Relaxed structures from a DFT study of a vacancy of Hf next to a vacancy of O in HfSiO4 (I41/amd)

They can include metastable forms and reference structures, such as a clean host or a free molecule. Learned potentials proposed many of the starting structures, and made any amorphous part.

A periodic cell (Hf59O239Si60, charge -2), relaxed in r2SCAN:
358
Lattice="-6.5813 -13.1625 5.9707 -9.8719 9.8719 -8.956 0 -13.1625 -11.9414" pbc="T T T"
O -9.882 -4.509 -18.984
O -9.874 -2.082 -18.987
Si -9.873 -3.294 -17.911
O -11.087 -6.583 -17.489
O -8.656 -6.58 -17.49
O -11.093 -9.869 -16.835
O -11.089 -3.291 -16.837
O -8.657 -3.292 -16.839
Hf -13.171 -9.873 -16.423
Si -9.869 -6.581 -16.415
Si -9.868 -0.006 -16.42
O -13.167 -11.945 -15.997
O -6.583 -7.813 -15.989
O -6.58 -5.371 -16.007
O -9.878 -11.948 -15.345
O -9.867 -7.798 -15.343
O -9.874 -5.364 -15.344
O -9.876 -1.223 -15.349
O -9.871 1.201 -15.341
Si -13.169 -13.163 -14.925
Hf -9.88 -9.872 -14.927
Si -6.581 -6.586 -14.929
Hf -9.868 -3.289 -14.922
O -14.384 -9.873 -14.511
O -11.955 -9.87 -14.512
O -7.801 -9.928 -14.497
O -5.37 -9.929 -14.495
O -11.948 -3.288 -14.507
O -7.793 -3.276 -14.521
O -7.791 -13.206 -13.886
O -11.947 -6.589 -13.858
O -7.798 -6.57 -13.858
O -5.363 -6.568 -13.859
O -7.802 -0.001 -13.855
O -14.38 -13.165 -13.847
O -11.954 -13.158 -13.847
Si -13.158 -16.449 -13.433
Hf -9.886 -13.164 -13.449
Si -13.17 -9.872 -13.435
Si -6.586 -9.928 -13.427
Hf -9.873 -6.577 -13.424
Si -6.579 -3.263 -13.444
Hf -9.886 0.008 -13.438
O -9.881 -15.218 -12.998
O -9.875 -11.091 -13.027
O -3.296 -11.092 -13.025
O -9.878 -8.664 -13.023
O -3.292 -8.664 -13.023
O -9.874 -4.494 -13.025
O -9.875 -2.071 -13.03
O -9.838 2.063 -13.001
O -9.826 4.509 -12.998
O -13.161 -17.663 -12.355
O -6.581 -15.278 -12.356
O -13.153 -15.235 -12.353
O -13.167 -11.091 -12.366
O -13.163 -8.658 -12.359
O -6.584 -8.659 -12.408
O -13.153 -4.506 -12.352
O -6.58 -4.482 -12.383
O -6.577 -2.052 -12.372
O -6.585 -11.114 -12.286
Hf -6.582 -13.247 -12.077
Si -9.869 -16.447 -11.943
Hf -13.156 -13.158 -11.935
Hf -0.004 -13.167 -11.932
Si -9.88 -9.879 -11.947
Si -3.292 -9.879 -11.947
Hf -13.153 -6.581 -11.932
Hf -6.58 -6.523 -11.948
Si -9.874 -3.279 -11.945
Hf -6.592 0.01 -11.935
Si -9.862 3.286 -11.938
O -11.085 -6.573 -11.552
O -15.231 -13.167 -11.523
O -11.062 -13.143 -11.523
O -8.613 -13.11 -11.521
O -4.552 -13.112 -11.516
O -2.102 -13.144 -11.517
O -8.668 -6.574 -11.539
O -4.493 -6.57 -11.541
O -11.092 -0.006 -11.528
O -8.665 -0.005 -11.526
O -11.08 -16.453 -10.861
O -8.649 -16.436 -10.866
O -4.512 -16.437 -10.863
O -15.241 -9.88 -10.887
O -11.095 -9.904 -10.877
O -8.649 -9.873 -10.889
O -4.521 -9.874 -10.886
O -2.076 -9.906 -10.878
O -11.094 -3.264 -10.88
O -8.654 -3.269 -10.886
O -4.505 -3.278 -10.884
O -11.081 3.291 -10.865
O -8.653 3.283 -10.851
Si -9.868 -19.741 -10.453
Hf -13.159 -16.455 -10.454
Hf -6.58 -16.471 -10.457
Hf -6.586 -9.681 -10.526
Si -9.842 -13.14 -10.449
Si -3.322 -13.143 -10.446
Hf -13.177 -9.867 -10.448
Si -9.882 -6.569 -10.446
Si -3.279 -6.571 -10.449
Hf -13.153 -3.291 -10.436
Hf -6.58 -3.285 -10.441
Si -9.879 -0.003 -10.449
Si -9.878 6.581 -10.448
O -6.582 -14.219 -10.1
O -6.581 -7.731 -10.125
O -6.582 -5.338 -10.078
O -6.579 -18.512 -10.027
O -13.156 -14.376 -10.034
O -13.167 -11.951 -10.04
O -13.14 -7.794 -10.028
O -13.148 -5.369 -10.028
O -13.155 -1.217 -10.022
O -6.581 -1.189 -10.037
O -6.583 1.233 -10.045
O -9.877 -20.957 -9.373
O -9.86 -18.521 -9.379
O -3.302 -18.524 -9.376
O -9.859 -14.367 -9.387
O -3.304 -14.37 -9.38
O -9.819 -11.939 -9.359
O -3.344 -11.941 -9.355
O -9.945 -7.821 -9.434
O -3.217 -7.824 -9.437
O -9.928 -5.327 -9.425
O -3.23 -5.329 -9.425
O -9.879 -1.212 -9.371
O -9.888 1.217 -9.379
O -9.873 5.37 -9.365
O -9.882 7.795 -9.365
O -6.583 -11.658 -9.331
Si -6.581 -19.744 -8.97
Hf -9.873 -16.444 -8.959
Hf -3.285 -16.447 -8.957
Si -13.168 -13.16 -8.957
Hf -9.895 -9.826 -8.956
Hf -3.275 -9.828 -8.956
Hf -9.861 -3.306 -8.956
Hf -3.3 -3.307 -8.955
Si -13.162 -0.002 -8.95
Si -6.583 0.024 -8.96
Hf -9.878 3.288 -8.962
Si -13.126 -6.58 -8.938
Si -6.582 -6.545 -8.944
Si -6.583 -13.232 -8.844
O -7.793 -3.274 -8.573
O -5.368 -3.275 -8.573
O -11.946 -16.44 -8.55
O -7.783 -16.407 -8.547
O -5.373 -16.411 -8.547
O -14.375 -9.871 -8.55
O -11.959 -9.898 -8.546
O -1.201 -9.903 -8.549
O -7.829 -9.699 -8.521
O -5.336 -9.701 -8.518
O -14.38 -3.292 -8.53
O -11.955 -3.275 -8.54
O -11.95 3.293 -8.537
O -7.802 3.287 -8.531
O -7.921 -6.602 -8.12
O -5.242 -6.601 -8.122
Si -6.584 -10.538 -7.969
O -7.795 -19.752 -7.896
O -5.369 -19.752 -7.889
O -11.948 -13.152 -7.889
O -14.371 -6.578 -7.891
O -11.932 -6.575 -7.851
O -1.23 -6.583 -7.855
O -11.952 0.007 -7.872
O -7.808 0.053 -7.901
O -5.361 0.052 -7.898
O -7.801 6.583 -7.865
O -7.806 -13.312 -7.801
O -5.359 -13.311 -7.802
Si -6.582 -23.041 -7.46
Hf -9.87 -19.739 -7.461
Si -6.578 -16.456 -7.457
Si -13.169 -9.872 -7.467
Si -13.162 -3.286 -7.458
Si -6.581 -3.276 -7.471
Hf -9.868 -0.003 -7.468
Si -6.586 3.292 -7.46
Hf -9.87 6.575 -7.462
Hf -9.89 -13.16 -7.45
Hf -3.278 -13.164 -7.446
Hf -9.752 -6.574 -7.392
Hf -3.412 -6.575 -7.394
O -9.854 -17.656 -7.06
O -3.306 -17.668 -7.052
O -9.886 -15.235 -7.057
O -9.943 -8.674 -7.066
O -3.222 -8.677 -7.068
O -9.895 -4.477 -7.066
O -3.265 -4.479 -7.067
O -3.278 -15.243 -7.044
O -9.828 -11.096 -7.037
O -3.335 -11.099 -7.037
O -9.874 -2.058 -7.039
O -3.284 -2.061 -7.039
O -9.882 2.079 -7.047
O -9.875 4.508 -7.039
O -6.584 -11.085 -6.472
O -6.582 -1.975 -6.502
O -6.58 -24.255 -6.386
O -6.583 -21.827 -6.386
O -6.578 -17.687 -6.407
O -13.164 -11.087 -6.393
O -13.167 -8.665 -6.383
O -13.177 -4.493 -6.376
O -6.58 -4.415 -6.372
O -13.169 -2.068 -6.384
O -13.167 2.082 -6.386
O -6.581 2.087 -6.376
O -6.585 4.507 -6.382
O -6.572 -15.274 -6.343
Hf -6.592 -19.755 -5.974
Si -3.293 -16.458 -5.968
Si -9.868 -16.446 -5.974
Si -9.848 -9.863 -5.975
Si -3.319 -9.865 -5.976
Hf -13.154 -6.577 -5.978
Hf -0.016 -6.58 -5.978
Si -9.876 -3.285 -5.973
Si -3.279 -3.288 -5.972
Hf -13.161 0 -5.971
Hf -6.583 -0.02 -5.983
Si -9.877 3.289 -5.971
Hf -6.584 -13.223 -5.902
O -8.656 -19.739 -5.585
O -11.088 -13.153 -5.555
O -8.757 -6.611 -5.597
O -4.409 -6.612 -5.6
O -8.668 0.014 -5.559
O -4.5 0.007 -5.555
O -8.659 -13.169 -5.528
O -4.503 -13.168 -5.528
O -15.245 -6.573 -5.55
O -11.192 -6.566 -5.455
O -1.976 -6.569 -5.457
O -11.097 0.007 -5.55
O -4.506 -16.46 -4.892
O -8.646 -16.429 -4.91
O -11.059 -9.884 -4.887
O -2.107 -9.888 -4.889
O -8.608 -9.84 -4.927
O -4.558 -9.843 -4.927
O -15.243 -3.294 -4.877
O -11.1 -3.292 -4.901
O -8.684 -3.269 -4.881
O -4.475 -3.269 -4.882
O -2.057 -3.296 -4.899
O -8.664 3.29 -4.889
O -4.509 3.294 -4.882
Hf -6.579 -3.453 -4.576
Hf -6.584 -23.038 -4.476
Hf -6.585 -16.484 -4.46
Si -9.882 -13.158 -4.465
Si -3.283 -13.158 -4.463
Hf -13.157 -9.859 -4.482
Si -9.888 -6.587 -4.489
Si -3.28 -6.588 -4.49
Hf -13.158 -3.298 -4.472
Si -9.878 -0.002 -4.483
Si -3.289 -0.004 -4.478
Hf -6.586 3.269 -4.48
Hf -6.585 -9.873 -4.378
O -6.602 -20.968 -4.059
O -6.597 -18.547 -4.066
O -6.581 -11.979 -4.064
O -6.583 -1.257 -4.117
O -13.168 -1.213 -4.058
O -6.584 1.197 -4.062
O -6.574 -14.396 -4.037
O -6.582 -7.957 -3.973
O -13.2 -7.803 -4.043
O -13.208 -5.353 -4.036
O -6.581 -5.274 -3.836
O -9.882 -14.372 -3.394
O -9.866 -11.936 -3.402
O -3.296 -11.941 -3.397
O -9.888 -7.801 -3.383
O -3.278 -7.803 -3.386
O -9.872 -5.377 -3.379
O -3.295 -5.38 -3.38
O -9.895 -1.207 -3.397
O -3.271 -1.209 -3.393
O -3.292 1.212 -3.4
Si -6.582 -6.641 -3.053
Si -6.618 -19.756 -2.971
Si -6.579 -13.176 -2.963
Hf -9.879 -9.858 -2.977
Hf -3.291 -9.858 -2.978
Si -13.172 -6.58 -2.981
Hf -9.851 -3.305 -2.995
Hf -3.308 -3.306 -2.995
Si -6.583 -0.063 -3.047
Hf -3.293 3.291 -2.984
O -5.359 -16.467 -2.563
O -7.783 -16.448 -2.572
O -11.951 -9.869 -2.566
O -14.385 -3.279 -2.552
O -11.947 -3.286 -2.566
O -1.223 -3.293 -2.56
O -7.805 -9.963 -2.531
O -5.364 -9.964 -2.531
O -7.832 -3.249 -2.529
O -5.331 -3.249 -2.53
O -7.796 -13.165 -1.899
O -5.362 -13.168 -1.898
O -7.789 -6.659 -1.908
O -5.376 -6.661 -1.908
O -11.957 -6.582 -1.904
O -5.376 -0.044 -1.943
O -1.214 -0.004 -1.896
Si -6.576 -16.459 -1.488
Hf -9.88 -13.164 -1.491
Si -6.584 -9.919 -1.464
Hf -9.85 -6.582 -1.511
Hf -3.313 -6.581 -1.511
Si -6.58 -3.328 -1.525
Hf -3.28 -0.004 -1.504
O -9.886 -11.089 -1.064
O -9.877 -8.662 -1.066
O -3.292 -8.663 -1.071
O -9.872 -4.503 -1.065
O -3.293 -4.504 -1.063
O -3.282 -2.057 -1.052
O -6.566 -17.668 -0.412
O -6.577 -15.241 -0.417
O -6.582 -11.116 -0.377
O -6.585 -8.698 -0.404
O -6.581 -4.523 -0.419
Hf -6.582 -6.608 -0.053
Hf -6.581 -13.183 0.02
Si -9.878 -9.875 0.007
Hf -13.154 -6.584 -0.004
Si -3.292 -3.286 0.001
O -8.652 -13.16 0.425
O -11.087 -6.582 0.421
O -8.651 -6.582 0.418
O -4.514 -6.582 0.417
O -8.663 -9.878 1.085
O -4.507 -9.874 1.082
O -2.083 -3.291 1.087
Hf -6.571 -16.469 1.5
Hf -6.582 -9.879 1.503
Si -3.297 -6.578 1.486
O -6.581 -14.382 1.92
O -6.581 -11.952 1.934
O -6.581 -7.796 1.899
Si -6.578 -13.172 2.998
O -7.799 -9.875 3.408
O -5.369 -9.869 3.407

A periodic cell (Hf59O239Si60, charge -3, net moment 1 μB), relaxed in r2SCAN:
358
Lattice="-6.5813 -13.1625 5.9707 -9.8719 9.8719 -8.956 0 -13.1625 -11.9414" pbc="T T T"
O -9.819 -4.623 -18.765
O -9.82 -1.954 -18.763
Hf -6.608 -6.592 -17.911
Si -9.861 -3.289 -17.924
O -11.118 -6.63 -17.456
O -8.625 -6.654 -17.445
O -11.083 -9.856 -16.841
O -11.082 -3.29 -16.805
O -8.654 -3.29 -16.783
Hf -13.166 -9.869 -16.426
Si -9.875 -6.593 -16.43
Si -9.87 0.015 -16.431
O -13.154 -11.955 -16.011
O -6.56 -7.803 -15.99
O -6.57 -5.366 -15.99
O -9.869 -11.945 -15.349
O -9.878 -7.797 -15.325
O -9.872 -5.381 -15.339
O -9.869 -1.198 -15.34
O -9.876 1.219 -15.327
Hf -9.874 -3.29 -14.954
Si -13.159 -13.171 -14.931
Hf -9.871 -9.865 -14.936
Si -6.574 -6.584 -14.924
O -14.368 -9.871 -14.513
O -11.941 -9.873 -14.511
O -7.8 -9.874 -14.51
O -5.374 -9.862 -14.511
O -11.947 -3.289 -14.499
O -7.794 -3.29 -14.486
O -11.931 -13.17 -13.867
O -7.797 -13.166 -13.871
O -14.347 -13.131 -13.833
O -11.954 -6.584 -13.847
O -7.79 -6.584 -13.848
O -5.365 -6.578 -13.841
O -7.787 0.006 -13.846
Hf -9.872 0.001 -13.45
Si -13.219 -16.454 -13.424
Hf -9.867 -13.159 -13.435
Si -13.157 -9.871 -13.438
Si -6.584 -9.872 -13.433
Hf -9.871 -6.579 -13.449
Si -6.576 -3.29 -13.424
O -9.902 -15.243 -13.028
O -9.872 -11.084 -13.017
O -3.317 -11.06 -13.033
O -9.87 -8.655 -13.012
O -3.29 -8.642 -13.008
O -9.866 -4.51 -13.02
O -9.865 -2.071 -13.02
O -9.869 2.071 -13.025
O -9.87 4.497 -13.019
O -6.607 -15.25 -12.358
O -13.14 -11.075 -12.352
O -6.601 -11.079 -12.352
O -13.163 -8.654 -12.363
O -6.587 -8.654 -12.359
O -13.164 -4.504 -12.36
O -13.164 -17.673 -12.344
O -13.165 -15.235 -12.345
O -6.574 -4.504 -12.347
O -6.573 -2.075 -12.348
Hf -6.572 -13.165 -11.951
Si -9.864 -3.29 -11.956
Si -9.894 -16.452 -11.943
Hf -13.183 -13.154 -11.943
Si -9.871 -9.871 -11.941
Si -3.295 -9.868 -11.94
Hf -13.162 -6.582 -11.945
Hf -6.579 -6.586 -11.942
Hf -6.581 0.004 -11.94
Si -9.872 3.282 -11.943
O -2.177 -13.164 -11.556
O -11.094 -13.159 -11.525
O -8.671 -13.168 -11.534
O -15.201 -13.087 -11.475
O -11.086 -6.583 -11.525
O -8.654 -6.58 -11.525
O -4.513 -6.577 -11.517
O -11.084 0.003 -11.526
O -8.652 0.002 -11.526
O -4.616 -13.163 -11.42
O -8.673 -16.458 -10.873
O -4.527 -16.453 -10.873
O -11.099 -16.448 -10.861
O -15.238 -9.888 -10.868
O -11.085 -9.867 -10.864
O -8.661 -9.868 -10.86
O -4.521 -9.872 -10.87
O -11.079 -3.291 -10.882
O -8.65 -3.291 -10.873
O -4.504 -3.289 -10.862
O -11.096 3.246 -10.883
O -8.645 3.253 -10.883
O -2.103 -9.849 -10.847
Si -9.879 -13.163 -10.453
Si -3.31 -13.164 -10.453
Hf -13.166 -9.875 -10.453
Si -9.87 -6.582 -10.453
Hf -13.16 -3.29 -10.461
Si -9.868 0.003 -10.452
Si -9.883 -19.749 -10.45
Hf -13.191 -16.453 -10.432
Hf -6.586 -16.449 -10.45
Hf -6.577 -9.882 -10.445
Si -3.294 -6.581 -10.447
Hf -6.576 -3.291 -10.446
Si -9.872 6.567 -10.44
O -6.588 -18.525 -10.044
O -13.153 -14.376 -10.019
O -6.634 -14.388 -10.013
O -13.133 -11.936 -10.015
O -6.632 -11.938 -10.011
O -13.163 -7.798 -10.039
O -6.586 -7.797 -10.03
O -13.152 -5.369 -10.037
O -6.584 -5.366 -10.025
O -13.151 -1.213 -10.036
O -6.58 -1.215 -10.028
O -6.574 1.214 -10.034
O -9.879 5.263 -9.471
O -9.874 -20.958 -9.371
O -9.89 -18.527 -9.38
O -3.299 -18.534 -9.373
O -9.876 -14.375 -9.371
O -9.874 -11.948 -9.373
O -9.868 -7.795 -9.374
O -3.307 -7.788 -9.365
O -9.866 -5.367 -9.378
O -3.292 -5.362 -9.373
O -9.865 -1.218 -9.383
O -9.863 1.208 -9.368
O -3.303 -14.374 -9.346
O -3.302 -11.951 -9.347
O -9.853 7.697 -9.334
Si -6.583 -19.733 -8.958
Hf -9.878 -16.456 -8.961
Hf -3.276 -16.445 -8.957
Si -13.155 -13.159 -8.953
Si -6.596 -13.164 -8.953
Hf -9.87 -9.872 -8.959
Hf -3.27 -9.883 -8.956
Si -13.157 -6.585 -8.962
Si -6.583 -6.584 -8.954
Hf -9.86 -3.286 -8.971
Si -13.156 0.004 -8.962
Si -6.577 0.002 -8.954
Hf -9.875 3.303 -8.948
O -14.344 -3.29 -8.558
O -11.921 -3.291 -8.575
O -7.807 -16.463 -8.533
O -5.374 -16.455 -8.54
O -11.945 -16.45 -8.527
O -14.372 -9.87 -8.54
O -11.942 -9.861 -8.537
O -7.802 -9.862 -8.527
O -5.37 -9.871 -8.537
O -1.244 -9.819 -8.497
O -7.788 -3.289 -8.543
O -5.362 -3.292 -8.537
O -11.957 3.273 -8.546
O -7.785 3.281 -8.546
O -7.807 -19.697 -7.896
O -5.36 -19.708 -7.895
O -11.944 -13.165 -7.871
O -7.805 -13.161 -7.866
O -5.381 -13.162 -7.876
O -14.369 -6.585 -7.888
O -11.939 -6.598 -7.893
O -7.799 -6.585 -7.879
O -5.371 -6.578 -7.877
O -1.213 -6.595 -7.883
O -11.937 0.017 -7.893
O -7.791 0 -7.879
O -5.36 0 -7.884
O -7.772 6.553 -7.862
Si -6.577 -23.02 -7.454
Hf -9.865 -19.748 -7.465
Si -6.584 -16.456 -7.463
Hf -9.87 -13.164 -7.459
Hf -3.272 -13.163 -7.478
Si -13.158 -9.869 -7.465
Si -6.579 -9.871 -7.461
Hf -9.875 -6.58 -7.464
Hf -3.286 -6.588 -7.467
Si -13.127 -3.29 -7.493
Si -6.577 -3.291 -7.461
Hf -9.869 0.014 -7.463
Si -6.578 3.287 -7.463
Hf -9.88 6.706 -7.536
O -9.858 -4.503 -7.054
O -3.287 -4.508 -7.053
O -9.858 -2.073 -7.057
O -9.872 4.519 -7.077
O -9.881 -17.665 -7.047
O -3.308 -17.675 -7.036
O -9.871 -15.236 -7.041
O -3.304 -15.237 -7.032
O -9.875 -11.086 -7.044
O -3.302 -11.087 -7.033
O -9.872 -8.655 -7.044
O -3.316 -8.649 -7.031
O -3.293 -2.082 -7.046
O -9.866 2.079 -7.031
O -6.59 -21.718 -6.482
O -6.581 -17.659 -6.375
O -6.589 -15.238 -6.387
O -13.149 -11.086 -6.392
O -6.586 -11.084 -6.381
O -13.159 -8.657 -6.388
O -6.58 -8.656 -6.383
O -13.081 -4.516 -6.435
O -6.588 -4.508 -6.392
O -13.08 -2.065 -6.434
O -6.577 -2.076 -6.388
O -13.16 2.074 -6.391
O -6.581 2.07 -6.39
O -6.566 4.495 -6.385
O -6.557 -24.151 -6.347
Hf -6.581 -19.755 -5.962
Si -9.871 -16.454 -5.97
Si -3.296 -16.456 -5.97
Hf -6.576 -13.167 -5.97
Si -9.874 -9.871 -5.969
Si -3.298 -9.87 -5.968
Hf -13.182 -6.58 -5.976
Hf -6.582 -6.581 -5.969
Hf -0.001 -6.583 -5.97
Si -9.854 -3.286 -5.98
Si -3.291 -3.298 -5.97
Hf -13.175 0.004 -5.976
Hf -6.569 0.001 -5.961
Si -9.87 3.327 -5.985
O -8.666 -19.727 -5.555
O -15.239 -6.599 -5.576
O -11.091 -6.578 -5.557
O -8.661 -6.581 -5.555
O -4.511 -6.571 -5.553
O -2.081 -6.579 -5.556
O -11.085 -0.002 -5.557
O -8.651 -0.004 -5.552
O -4.497 0 -5.572
O -11.085 -13.163 -5.546
O -8.657 -13.161 -5.546
O -4.512 -13.161 -5.548
O -15.094 -3.291 -4.997
O -8.659 -16.454 -4.892
O -4.507 -16.452 -4.887
O -11.087 -9.871 -4.894
O -8.658 -9.871 -4.894
O -4.511 -9.875 -4.888
O -2.084 -9.868 -4.89
O -11.065 -3.289 -4.903
O -8.646 -3.287 -4.899
O -4.515 -3.32 -4.908
O -2.075 -3.297 -4.904
O -8.656 3.307 -4.899
O -4.51 3.31 -4.905
Hf -6.583 -23.155 -4.552
Hf -13.176 -3.288 -4.571
Hf -6.58 -16.464 -4.475
Si -9.87 -13.162 -4.47
Si -3.293 -13.161 -4.481
Hf -13.17 -9.867 -4.476
Hf -6.581 -9.878 -4.472
Si -9.878 -6.579 -4.481
Si -3.294 -6.574 -4.478
Hf -6.575 -3.288 -4.471
Si -9.87 0.002 -4.482
Si -3.296 -0.001 -4.46
Hf -6.576 3.29 -4.474
O -6.582 -20.971 -4.088
O -6.583 -14.381 -4.056
O -6.585 -11.951 -4.053
O -13.16 -7.786 -4.068
O -6.585 -7.799 -4.06
O -6.593 -5.372 -4.064
O -13.188 -5.35 -4.064
O -13.184 -1.23 -4.062
O -6.562 -1.214 -4.058
O -6.563 1.211 -4.059
O -6.579 -18.529 -4.041
O -9.87 -14.379 -3.398
O -9.87 -11.945 -3.399
O -3.294 -11.947 -3.403
O -9.872 -7.795 -3.408
O -3.304 -7.798 -3.413
O -9.875 -5.362 -3.409
O -3.292 -5.366 -3.4
O -3.354 -1.251 -3.447
O -9.875 -1.218 -3.41
O -3.349 1.247 -3.444
Si -6.58 -19.778 -2.998
Hf -9.865 -16.454 -2.981
Si -6.582 -13.168 -2.975
Hf -9.872 -9.871 -2.983
Hf -3.289 -9.868 -2.986
Si -13.167 -6.569 -2.989
Si -6.587 -6.583 -2.983
Hf -9.895 -3.287 -2.993
Hf -3.286 -3.268 -2.979
Si -6.543 -0.001 -2.968
Hf -3.282 3.268 -2.981
O -7.794 -16.452 -2.565
O -5.364 -16.449 -2.564
O -11.943 -9.872 -2.568
O -7.795 -9.873 -2.567
O -5.368 -9.877 -2.566
O -12.037 -3.291 -2.6
O -7.819 -3.291 -2.57
O -5.388 -3.311 -2.575
O -1.211 -3.293 -2.591
O -1.325 -0.004 -2.143
O -7.798 -13.166 -1.903
O -5.362 -13.166 -1.908
O -11.937 -6.572 -1.929
O -7.805 -6.583 -1.913
O -5.371 -6.585 -1.911
O -5.352 0 -1.877
Si -6.579 -16.453 -1.487
Hf -9.863 -13.163 -1.475
Si -6.581 -9.876 -1.486
Hf -9.883 -6.581 -1.491
Hf -3.287 -6.575 -1.497
Si -6.599 -3.297 -1.495
Hf -3.149 0 -1.414
O -9.872 -11.082 -1.077
O -9.87 -8.657 -1.083
O -3.297 -8.659 -1.087
O -9.904 -4.5 -1.085
O -3.294 -4.519 -1.069
O -3.325 -2.103 -1.094
O -6.577 -17.672 -0.42
O -6.58 -15.237 -0.417
O -6.58 -11.093 -0.418
O -6.582 -8.657 -0.419
O -6.598 -4.515 -0.425
Hf -6.572 -13.164 0.047
Si -9.872 -9.868 0.002
Hf -6.585 -6.587 0.006
Si -3.302 -3.293 0.001
O -8.656 -13.164 0.429
O -11.093 -6.589 0.41
O -8.667 -6.577 0.414
O -4.511 -6.585 0.416
O -8.653 -9.867 1.065
O -4.497 -9.869 1.068
O -2.107 -3.311 1.091
Hf -6.583 -16.433 1.508
Hf -6.58 -9.895 1.511
Si -3.295 -6.581 1.49
O -6.515 -14.372 1.902
O -6.516 -11.955 1.903
O -6.584 -7.788 1.909
Si -6.537 -13.164 3.046
O -7.788 -9.871 3.381
O -5.364 -9.854 3.381
